Relaxed structures: RbCl2

Films of RbCl2 with (100) faces were cut to different thicknesses. Each has the bulk's composition, and bare surfaces. The in-plane lattice was held at the bulk's, and all atoms relaxed.

The (100) surface of RbCl2 (I4/mmm), 4.5 Å film, relaxed in HSE06 (our DFT code):
12
Lattice="21.6846 0 0 0 4.6269 0 0 0 15.2422" pbc="T T F"
Cl 4.048 2.313 6.392
Cl 17.637 2.313 6.392
Cl 1.023 2.313 6.72
Cl 20.662 2.313 6.72
Rb 7.191 2.313 6.94
Rb 14.494 2.313 6.94
Rb 3.651 0 8.302
Rb 18.033 0 8.302
Cl 9.82 0 8.523
Cl 11.865 0 8.523
Cl 6.795 0 8.85
Cl 14.89 0 8.85

The (100) surface of RbCl2 (I4/mmm), 4.5 Å film, relaxed in PBEsol (Quantum ESPRESSO):
12
Lattice="20.3424 0 0 0 4.4834 0 0 0 15.2422" pbc="T T F"
Cl 3.85 2.242 6.31
Cl 16.492 2.242 6.31
Cl 1.083 2.242 6.712
Cl 19.26 2.242 6.712
Rb 6.968 2.242 7.038
Rb 13.374 2.242 7.038
Rb 3.203 0 8.204
Rb 17.139 0 8.204
Cl 9.088 0 8.53
Cl 11.254 0 8.53
Cl 6.321 0 8.932
Cl 14.022 0 8.932

The (100) surface of RbCl2 (I4/mmm), 4.5 Å film, relaxed in r2SCAN (our DFT code):
12
Lattice="20.6502 0 0 0 4.5198 0 0 0 15.2422" pbc="T T F"
Cl 3.943 2.26 6.271
Cl 16.708 2.26 6.271
Cl 1.072 2.26 6.656
Cl 19.578 2.26 6.656
Rb 7.06 2.26 7.05
Rb 13.591 2.26 7.05
Rb 3.266 0 8.192
Rb 17.385 0 8.192
Cl 9.253 0 8.587
Cl 11.397 0 8.587
Cl 6.382 0 8.971
Cl 14.268 0 8.971

The (100) surface of RbCl2 (I4/mmm), 4.5 Å film, relaxed in LDA (CP2K):
12
Lattice="19.6453 0 0 0 4.3177 0 0 0 15.2422" pbc="T T F"
Cl 3.804 2.159 6.251
Cl 15.841 2.159 6.251
Cl 1.09 2.159 6.596
Cl 18.556 2.159 6.596
Rb 6.814 2.159 7.084
Rb 12.831 2.159 7.084
Rb 3.008 0 8.158
Rb 16.637 0 8.158
Cl 8.733 0 8.646
Cl 10.912 0 8.646
Cl 6.018 0 8.991
Cl 13.627 0 8.991

The (100) surface of RbCl2 (I4/mmm), 6.7 Å film, relaxed in HSE06 (our DFT code):
18
Lattice="21.6846 0 0 0 4.6269 0 0 0 17.4844" pbc="T T F"
Cl 1.024 2.313 6.592
Cl 3.868 2.313 6.626
Rb 6.763 2.313 6.609
Rb 14.921 2.313 6.609
Cl 17.816 2.313 6.626
Cl 20.66 2.313 6.592
Rb 2.841 0 8.742
Cl 7.029 0 8.742
Cl 9.812 0 8.742
Cl 11.872 0 8.742
Cl 14.656 0 8.742
Rb 18.843 0 8.742
Cl 1.024 2.313 10.892
Cl 3.868 2.313 10.858
Rb 6.763 2.313 10.876
Rb 14.921 2.313 10.876
Cl 17.816 2.313 10.858
Cl 20.66 2.313 10.892

The (100) surface of RbCl2 (I4/mmm), 6.7 Å film, relaxed in PBEsol (Quantum ESPRESSO):
18
Lattice="20.3424 0 0 0 4.4834 0 0 0 17.4844" pbc="T T F"
Cl 3.768 2.242 6.629
Rb 6.621 2.242 6.622
Rb 13.722 2.242 6.622
Cl 16.575 2.242 6.629
Cl 1.058 2.242 6.657
Cl 19.285 2.242 6.657
Rb 2.637 0 8.742
Cl 6.428 0 8.742
Cl 9.078 0 8.742
Cl 11.265 0 8.742
Cl 13.914 0 8.742
Rb 17.706 0 8.742
Cl 1.058 2.242 10.828
Cl 19.285 2.242 10.828
Cl 3.768 2.242 10.856
Rb 6.621 2.242 10.863
Rb 13.722 2.242 10.863
Cl 16.575 2.242 10.856

The (100) surface of RbCl2 (I4/mmm), 6.7 Å film, relaxed in r2SCAN (our DFT code):
18
Lattice="20.6502 0 0 0 4.5198 0 0 0 17.4844" pbc="T T F"
Cl 3.851 2.26 6.595
Rb 6.745 2.26 6.583
Rb 13.905 2.26 6.583
Cl 16.8 2.26 6.595
Cl 1.05 2.26 6.65
Cl 19.6 2.26 6.65
Rb 2.756 0 8.742
Cl 6.531 0 8.742
Cl 9.233 0 8.742
Cl 11.418 0 8.742
Cl 14.119 0 8.742
Rb 17.895 0 8.742
Cl 1.05 2.26 10.834
Cl 19.6 2.26 10.834
Cl 3.851 2.26 10.89
Rb 6.745 2.26 10.901
Rb 13.905 2.26 10.901
Cl 16.8 2.26 10.89

The (100) surface of RbCl2 (I4/mmm), 6.7 Å film, relaxed in LDA (CP2K):
18
Lattice="19.6453 0 0 0 4.3177 0 0 0 17.4844" pbc="T T F"
Cl 1.058 2.159 6.713
Cl 3.744 2.159 6.663
Rb 6.593 2.159 6.661
Rb 13.052 2.159 6.661
Cl 15.901 2.159 6.663
Cl 18.587 2.159 6.713
Rb 2.582 0 8.742
Cl 6.065 0 8.742
Cl 8.689 0 8.742
Cl 10.957 0 8.742
Cl 13.58 0 8.742
Rb 17.063 0 8.742
Cl 1.058 2.159 10.771
Cl 3.744 2.159 10.822
Rb 6.593 2.159 10.824
Rb 13.052 2.159 10.824
Cl 15.901 2.159 10.822
Cl 18.587 2.159 10.771

The (100) surface of RbCl2 (I4/mmm), 9.0 Å film, relaxed in HSE06 (our DFT code):
24
Lattice="21.6846 0 0 0 4.6269 0 0 0 19.7267" pbc="T T F"
Cl 3.964 2.313 6.413
Cl 17.721 2.313 6.413
Cl 1.023 2.313 6.56
Cl 20.661 2.313 6.56
Rb 6.94 2.313 6.803
Rb 14.744 2.313 6.803
Rb 3.247 0 8.419
Rb 18.438 0 8.419
Cl 9.809 0 8.553
Cl 11.876 0 8.553
Cl 6.982 0 8.865
Cl 14.703 0 8.865
Cl 3.861 2.313 10.862
Cl 17.824 2.313 10.862
Cl 1.033 2.313 11.174
Cl 20.651 2.313 11.174
Rb 7.595 2.313 11.308
Rb 14.089 2.313 11.308
Rb 3.902 0 12.924
Rb 17.783 0 12.924
Cl 9.819 0 13.167
Cl 11.866 0 13.167
Cl 6.878 0 13.314
Cl 14.806 0 13.314

The (100) surface of RbCl2 (I4/mmm), 9.0 Å film, relaxed in PBEsol (Quantum ESPRESSO):
24
Lattice="20.3424 0 0 0 4.4834 0 0 0 19.7267" pbc="T T F"
Cl 3.828 2.242 6.349
Cl 16.514 2.242 6.349
Cl 1.071 2.242 6.494
Cl 19.271 2.242 6.494
Rb 6.751 2.242 7.023
Rb 13.591 2.242 7.023
Rb 2.865 0 8.293
Rb 17.477 0 8.293
Cl 9.076 0 8.689
Cl 11.266 0 8.689
Cl 6.42 0 9.084
Cl 13.923 0 9.084
Cl 3.751 2.242 10.642
Cl 16.591 2.242 10.642
Cl 1.095 2.242 11.038
Cl 19.247 2.242 11.038
Rb 7.306 2.242 11.433
Rb 13.037 2.242 11.433
Rb 3.42 0 12.704
Rb 16.922 0 12.704
Cl 9.1 0 13.233
Cl 11.242 0 13.233
Cl 6.343 0 13.378
Cl 13.999 0 13.378

The (100) surface of RbCl2 (I4/mmm), 9.0 Å film, relaxed in r2SCAN (our DFT code):
24
Lattice="20.6502 0 0 0 4.5198 0 0 0 19.7267" pbc="T T F"
Cl 3.921 2.26 6.315
Cl 16.729 2.26 6.315
Cl 1.059 2.26 6.485
Cl 19.591 2.26 6.485
Rb 6.874 2.26 6.967
Rb 13.776 2.26 6.967
Rb 2.975 0 8.297
Rb 17.675 0 8.297
Cl 9.234 0 8.715
Cl 11.416 0 8.715
Cl 6.508 0 9.059
Cl 14.142 0 9.059
Cl 3.817 2.26 10.668
Cl 16.833 2.26 10.668
Cl 1.091 2.26 11.011
Cl 19.559 2.26 11.011
Rb 7.35 2.26 11.429
Rb 13.3 2.26 11.429
Rb 3.451 0 12.76
Rb 17.2 0 12.76
Cl 9.266 0 13.242
Cl 11.384 0 13.242
Cl 6.404 0 13.412
Cl 14.246 0 13.412

The (100) surface of RbCl2 (I4/mmm), 9.0 Å film, relaxed in LDA (CP2K):
24
Lattice="19.6453 0 0 0 4.3177 0 0 0 19.7267" pbc="T T F"
Cl 3.787 2.159 6.386
Cl 15.858 2.159 6.386
Cl 1.073 2.159 6.504
Cl 18.572 2.159 6.504
Rb 6.659 2.159 7.116
Rb 12.986 2.159 7.116
Rb 2.733 0 8.322
Rb 16.912 0 8.322
Cl 8.709 0 8.847
Cl 10.936 0 8.847
Cl 6.09 0 9.173
Cl 13.555 0 9.173
Cl 3.733 2.159 10.554
Cl 15.913 2.159 10.554
Cl 1.114 2.159 10.88
Cl 18.532 2.159 10.88
Rb 7.09 2.159 11.405
Rb 12.556 2.159 11.405
Rb 3.164 0 12.611
Rb 16.481 0 12.611
Cl 8.75 0 13.222
Cl 10.895 0 13.222
Cl 6.035 0 13.341
Cl 13.61 0 13.341

The (100) surface of RbCl2 (I4/mmm), 11.2 Å film, relaxed in HSE06 (our DFT code):
30
Lattice="21.6846 0 0 0 4.6269 0 0 0 21.9689" pbc="T T F"
Cl 3.926 2.313 6.531
Cl 17.759 2.313 6.531
Cl 1.023 2.313 6.598
Rb 6.893 2.313 6.57
Rb 14.792 2.313 6.57
Cl 20.661 2.313 6.598
Cl 9.815 0 8.239
Cl 11.869 0 8.239
Rb 3.128 0 8.576
Cl 6.99 0 8.649
Cl 14.695 0 8.649
Rb 18.556 0 8.576
Cl 1.032 2.313 10.984
Cl 3.832 2.313 10.984
Rb 6.965 2.313 10.984
Rb 14.72 2.313 10.984
Cl 17.852 2.313 10.984
Cl 20.652 2.313 10.984
Cl 6.99 0 13.32
Cl 14.695 0 13.32
Rb 3.128 0 13.393
Rb 18.556 0 13.393
Cl 9.815 0 13.73
Cl 11.869 0 13.73
Cl 1.023 2.313 15.371
Cl 3.926 2.313 15.438
Rb 6.893 2.313 15.399
Rb 14.792 2.313 15.399
Cl 17.759 2.313 15.438
Cl 20.661 2.313 15.371

The (100) surface of RbCl2 (I4/mmm), 11.2 Å film, relaxed in PBEsol (Quantum ESPRESSO):
30
Lattice="20.3424 0 0 0 4.4834 0 0 0 21.9689" pbc="T T F"
Cl 3.786 2.242 6.593
Cl 16.556 2.242 6.593
Cl 1.064 2.242 6.728
Rb 6.706 2.242 6.652
Rb 13.636 2.242 6.652
Cl 19.279 2.242 6.728
Cl 9.081 0 8.35
Cl 11.261 0 8.35
Rb 2.82 0 8.63
Rb 17.522 0 8.63
Cl 6.43 0 8.726
Cl 13.913 0 8.726
Cl 1.078 2.242 10.984
Cl 3.742 2.242 10.984
Rb 6.812 2.242 10.984
Rb 13.531 2.242 10.984
Cl 16.601 2.242 10.984
Cl 19.265 2.242 10.984
Cl 6.43 0 13.243
Cl 13.913 0 13.243
Rb 2.82 0 13.338
Rb 17.522 0 13.338
Cl 9.081 0 13.619
Cl 11.261 0 13.619
Cl 1.064 2.242 15.241
Cl 19.279 2.242 15.241
Rb 6.706 2.242 15.317
Rb 13.636 2.242 15.317
Cl 3.786 2.242 15.376
Cl 16.556 2.242 15.376

The (100) surface of RbCl2 (I4/mmm), 11.2 Å film, relaxed in r2SCAN (our DFT code):
30
Lattice="20.6502 0 0 0 4.5198 0 0 0 21.9689" pbc="T T F"
Cl 3.866 2.26 6.531
Cl 16.784 2.26 6.531
Rb 6.823 2.26 6.592
Rb 13.827 2.26 6.592
Cl 1.055 2.26 6.699
Cl 19.595 2.26 6.699
Cl 9.238 0 8.377
Cl 11.412 0 8.377
Rb 2.929 0 8.615
Rb 17.721 0 8.615
Cl 6.521 0 8.705
Cl 14.13 0 8.705
Cl 1.071 2.26 10.984
Cl 3.813 2.26 10.984
Rb 6.936 2.26 10.984
Rb 13.714 2.26 10.984
Cl 16.837 2.26 10.984
Cl 19.579 2.26 10.984
Cl 6.521 0 13.264
Cl 14.13 0 13.264
Rb 2.929 0 13.353
Rb 17.721 0 13.353
Cl 9.238 0 13.592
Cl 11.412 0 13.592
Cl 1.055 2.26 15.27
Cl 19.595 2.26 15.27
Cl 3.866 2.26 15.438
Rb 6.823 2.26 15.377
Rb 13.827 2.26 15.377
Cl 16.784 2.26 15.438

The (100) surface of RbCl2 (I4/mmm), 11.2 Å film, relaxed in LDA (CP2K):
30
Lattice="19.6453 0 0 0 4.3177 0 0 0 21.9689" pbc="T T F"
Cl 3.745 2.159 6.691
Cl 15.9 2.159 6.691
Cl 1.064 2.159 6.843
Rb 6.633 2.159 6.78
Rb 13.012 2.159 6.78
Cl 18.581 2.159 6.843
Cl 8.705 0 8.603
Cl 10.94 0 8.603
Rb 2.715 0 8.731
Rb 16.93 0 8.731
Cl 6.091 0 8.842
Cl 13.554 0 8.842
Cl 1.088 2.159 10.984
Cl 3.734 2.159 10.984
Rb 6.832 2.159 10.984
Rb 12.813 2.159 10.984
Cl 15.911 2.159 10.984
Cl 18.557 2.159 10.984
Cl 6.091 0 13.127
Cl 13.554 0 13.127
Rb 2.715 0 13.237
Rb 16.93 0 13.237
Cl 8.705 0 13.366
Cl 10.94 0 13.366
Cl 1.064 2.159 15.126
Cl 18.581 2.159 15.126
Rb 6.633 2.159 15.189
Rb 13.012 2.159 15.189
Cl 3.745 2.159 15.278
Cl 15.9 2.159 15.278
